Relaxed surfaces of KZnAs (P-6m2)

Miller indices refer to the conventional cell with roughly a = 4.2 Å, c = 5.2 Å. A slab's termination, or an adsorbate's site, needn't be the most stable one. Unless it was free, the lattice is the bulk crystal's, which may come from another functional.

A (0001) slab (6 As, 6 K and 6 Zn atoms), relaxed in r2SCAN+rVV10:
18
Lattice="4.185 0 0 0 7.2486 0 0 0 30.9072" pbc="T T F"
K 0 7.116 8.124
As 2.093 1.226 10.187
Zn 0 2.477 10.212
Zn 2.093 6.023 10.41
As 0 4.85 10.487
K 0 0.055 12.884
K 2.093 3.6 12.897
As 2.093 1.219 15.429
Zn 2.093 6.052 15.443
Zn 0 2.428 15.464
As 0 4.844 15.478
K 2.093 3.679 18.023
K 0 7.225 18.011
As 2.093 1.226 20.42
Zn 0 2.399 20.497
As 0 4.85 20.72
Zn 2.093 6.102 20.695
K 2.093 3.492 22.783

A (0001) slab (3 As, 3 K and 3 Zn atoms), relaxed in r2SCAN+rVV10 with the first 3 atoms held:
9
Lattice="4.185 0 0 -2.0925 3.6243 0 0 0 28.3493" pbc="T T F"
As 2.093 1.208 12.896
Zn 0 2.416 12.896
K 0 0 15.454
Zn 0 2.416 7.458
As 2.093 1.208 7.831
K 0 0 10.236
Zn 0 2.416 18.087
As 2.093 1.208 18.17
K 0 0 20.612

A (11-22) slab (10 As, 10 K and 10 Zn atoms), relaxed in r2SCAN+rVV10:
30
Lattice="6.6095 0 0 0 7.2486 0 0 0 30.1364" pbc="T T F"
K 6.518 6.986 7.396
As 3.391 5.962 7.584
Zn 2.866 0.828 8.245
K 5.242 3.66 9.316
Zn 2.013 5.015 9.292
As 1.869 2.557 9.401
Zn 0.621 1.24 10.996
As 0.634 6.079 10.973
K 3.999 0.006 11.126
As 5.921 2.458 12.634
K 2.623 3.672 12.611
Zn 5.944 4.867 12.62
K 1.306 0.047 14.248
Zn 4.611 1.256 14.273
As 4.642 6.084 14.268
As 3.262 2.459 15.868
K 6.598 3.671 15.888
Zn 3.293 4.88 15.864
K 5.281 0.048 17.526
Zn 1.96 1.243 17.516
As 1.983 6.082 17.503
K 3.905 3.63 19.011
Zn 0.674 4.864 19.14
As 0.66 2.455 19.164
As 6.035 6.182 20.736
K 2.662 0.036 20.821
Zn 5.891 1.39 20.844
Zn 5.037 4.453 21.891
As 4.513 2.338 22.552
K 1.386 3.362 22.74

A (11-23) slab (20 As, 20 K and 20 Zn atoms), relaxed in r2SCAN+rVV10 with the first 22 atoms held:
60
Lattice="8.8721 0 0 2.9498 13.2325 0 0 0 28.7789" pbc="T T F"
As 6.399 1.54 12.407
Zn 5.412 3.746 12.407
As 3.438 8.156 12.407
Zn 2.451 10.362 12.407
K 8.861 3.966 13.068
K 5.9 10.582 13.068
As 3.438 4.186 13.729
Zn 2.451 6.391 13.729
As 9.349 10.802 13.729
Zn 8.362 13.007 13.729
K 5.9 6.611 14.389
K 11.81 13.227 14.389
As 3.438 0.215 15.05
Zn 2.451 2.42 15.05
As 9.349 6.831 15.05
Zn 8.362 9.037 15.05
K 5.9 2.64 15.711
K 2.938 9.257 15.711
As 9.349 2.86 16.372
Zn 8.362 5.066 16.372
As 6.387 9.477 16.372
Zn 5.4 11.682 16.372
K 0.192 0.002 7.579
As 3.69 0.238 8.37
As 9.634 6.829 8.375
Zn 7.965 8.328 8.754
Zn 2.241 1.926 8.884
K 5.918 2.737 9.08
K 3.108 9.044 9.054
Zn 8.334 5.29 9.621
As 9.215 2.929 9.735
Zn 5.43 11.817 9.658
As 6.352 9.565 9.874
K 2.917 5.305 10.388
K 8.803 11.865 10.429
As 3.323 12.066 10.878
Zn 8.338 1.073 11.03
As 6.373 5.493 11.049
Zn 5.42 7.697 11.088
K 8.899 7.928 11.825
K 2.967 1.276 11.886
K 2.963 5.238 16.903
K 8.83 11.871 16.944
Zn 8.364 1.072 17.688
As 3.451 12.128 17.734
Zn 5.451 7.723 17.751
As 6.524 5.554 17.906
K 8.93 7.984 18.322
K 2.95 1.313 18.416
As 6.341 1.611 18.895
Zn 5.304 3.819 19.125
As 3.489 8.315 19.051
Zn 11.166 10.525 19.162
K 8.898 3.672 19.722
K 5.841 10.661 19.706
Zn 2.978 6.229 19.901
Zn 9.134 12.819 20.024
As 3.295 4.036 20.435
As 9.115 10.564 20.372
K 5.791 6.509 21.186

A (11-21) slab (16 As, 16 K and 16 Zn atoms), relaxed in r2SCAN+rVV10 with the first 22 atoms held:
48
Lattice="6.6095 0 0 1.3402 12.1233 0 0 0 31.054" pbc="T T F"
As 1.98 1.591 12.622
Zn 3.305 3.612 12.622
As 5.955 7.653 12.622
Zn 7.28 9.673 12.622
K 6.609 4.334 13.59
K 3.975 10.396 13.59
Zn 0.655 1.015 14.559
As 3.305 5.056 14.559
Zn 4.63 7.077 14.559
As 7.28 11.118 14.559
K 3.96 1.738 15.527
K 1.325 7.799 15.527
As 0.655 2.46 16.495
Zn 1.98 4.481 16.495
As 4.63 8.522 16.495
Zn 5.955 10.542 16.495
K 5.285 5.203 17.464
K 2.65 11.264 17.464
Zn 5.939 1.884 18.432
As 1.98 5.925 18.432
Zn 3.305 7.946 18.432
As 5.955 11.987 18.432
K 7.786 11.972 7.799
As 6.947 6.851 8.422
As 3.135 0.657 8.465
K 1.156 3.794 9.245
K 4.778 9.441 9.21
Zn 4.094 2.552 9.32
Zn 1.329 8.644 9.358
Zn 5.947 6.416 10.536
Zn 2.055 0.32 10.589
As 1.986 10.394 10.728
As 4.723 4.234 10.765
K 2.698 6.842 11.664
K 5.327 0.828 11.759
K 6.539 8.68 19.297
K 2.554 2.623 19.384
As 5.971 3.411 20.293
As 3.416 9.464 20.324
Zn 0.725 5.481 20.467
Zn 4.92 11.474 20.522
Zn 1.986 8.271 21.685
Zn 4.771 2.085 21.758
K 4.013 5.668 21.765
K 1.797 12.046 21.85
As 7.182 6.707 22.525
As 3.644 0.344 22.684
K 5.199 9.272 23.315
